Relaxed structures from a DFT study of the aqueous cleavage of the Si-O bond of Si(OH)F2-OSiH3 (a cluster model of SiO2) by H2SO4; 3 further explicit waters, its parts already together

They can include metastable forms and fragments. Learned potentials proposed many of the starting structures.

The reactants' complex (2 F, 12 H, 9 O, 1 S and 2 Si atoms, singlet), relaxed in B3LYP-D4 in a continuum of water:
26
pbc="F F F"
O -0.618 1.955 0.739
Si -1.477 1.605 -0.577
F -2.035 2.992 -1.144
F -0.529 1.084 -1.753
O -2.705 0.616 -0.363
Si -3.4 -0.874 -0.15
O -0.048 -2.436 2.495
S 0.114 -1.176 1.811
O -0.483 -0.027 2.503
O 1.683 -0.936 1.787
O -0.32 -1.194 0.401
O 2.17 1.424 0.673
O 1.155 -1.603 -1.665
O 2.741 0.278 -1.708
H 1.908 -0.033 1.395
H -4.842 -0.698 -0.434
H -2.816 -1.843 -1.1
H -3.218 -1.315 1.248
H 2.806 2.001 1.125
H 1.866 -0.777 -1.703
H 1.32 1.912 0.653
H -0.625 1.295 1.488
H 0.58 -1.489 -0.832
H 1.648 -2.437 -1.572
H 2.543 0.883 -2.442
H 2.58 0.793 -0.875

The products' complex (2 F, 12 H, 9 O, 1 S and 2 Si atoms, singlet), relaxed in B3LYP-D4 in a continuum of water:
26
pbc="F F F"
O 0.928 1.326 0.606
Si 1.54 0.556 1.86
F 3.121 0.522 1.693
F 1.265 1.317 3.23
O -1.545 1.178 -0.058
Si -2.902 1.77 0.705
O 1.511 -3.309 2.155
S 0.999 -2.316 1.245
O 0.965 -0.948 2.133
O -0.383 -2.51 0.841
O 1.896 -2.002 0.13
O 1.062 -1.022 -2.183
O 1.884 1.353 -1.997
O -1.401 -1.147 -1.35
H -1.596 0.335 -0.587
H -3.493 0.74 1.594
H -3.912 2.19 -0.296
H -2.442 2.932 1.495
H 0.061 -1.03 -2.032
H -1.202 -1.749 -0.596
H 1.381 -0.025 -2.176
H -0.062 1.295 0.376
H 1.394 1.998 -2.531
H 1.627 1.528 -1.064
H 1.436 -1.437 -1.348
H -2.135 -1.544 -1.845

An intermediate (2 F, 12 H, 9 O, 1 S and 2 Si atoms, singlet), relaxed in B3LYP-D4 in a continuum of water:
26
pbc="F F F"
O 0.261 -0.901 1.859
Si -0.926 0.264 1.978
F -1.244 -0.082 3.58
F -0.508 1.791 2.33
O -2.451 -0.032 1.474
Si -3.287 -0.207 0.059
O 1.463 2.135 -0.087
S 0.038 1.798 -0.653
O -0.462 0.634 0.155
O 0.186 1.341 -2.023
O -0.74 2.99 -0.454
O 0.078 -1.456 -2.263
O 1.534 -1.775 -0.204
O 3.224 0.234 -0.548
H 2.144 1.41 -0.277
H -3.331 1.067 -0.694
H -4.663 -0.607 0.432
H -2.677 -1.264 -0.783
H -0.836 -1.745 -2.106
H 3.617 0.285 -1.436
H 0.912 -1.7 -1.035
H 0.394 -1.435 2.659
H 2.258 -1.092 -0.343
H 1.006 -1.452 0.607
H 0.033 -0.475 -2.302
H 3.973 0.272 0.072

An intermediate (2 F, 12 H, 9 O, 1 S and 2 Si atoms, singlet), relaxed in B3LYP-D4 in a continuum of water:
26
pbc="F F F"
O 1.064 1.338 0.771
Si -0.184 0.698 1.655
F -1.168 1.677 2.494
F 0.725 0.348 2.993
O -1.305 1.151 0.177
Si -2.216 2.569 -0.074
O -0.424 -3.072 2.345
S 0.026 -2.284 1.219
O -0.697 -0.863 1.37
O -0.462 -2.76 -0.075
O 1.463 -2.017 1.218
O -0.992 -0.611 -1.69
O 1.426 0.437 -1.708
O 2.861 -1.504 -1.062
H -1.277 0.47 -0.583
H -2.518 2.574 -1.519
H -1.371 3.713 0.318
H -3.448 2.5 0.734
H -1.631 -0.711 -2.412
H 2.388 -1.795 -0.243
H 2.06 -0.388 -1.508
H 1.926 1.333 1.22
H 0.519 0.044 -1.895
H 1.32 0.899 -0.822
H -0.896 -1.49 -1.246
H 2.811 -2.253 -1.678

A reactant or product on its own (2 F, 2 H, 5 O, 1 S and 1 Si atoms, singlet), relaxed in B3LYP-D4 in a continuum of water:
11
pbc="F F F"
O -1.423 -1.595 -1.806
S -0.949 -0.398 -1.2
O -1.841 0.622 -0.763
O 0.093 0.315 -2.125
O -0.057 -0.852 0.023
Si 0.446 -0.084 1.395
O 1.03 1.339 0.991
F 1.502 -1.075 2.029
F -0.765 -0.008 2.413
H 0.704 -0.308 -2.574
H 1.261 2.045 1.617
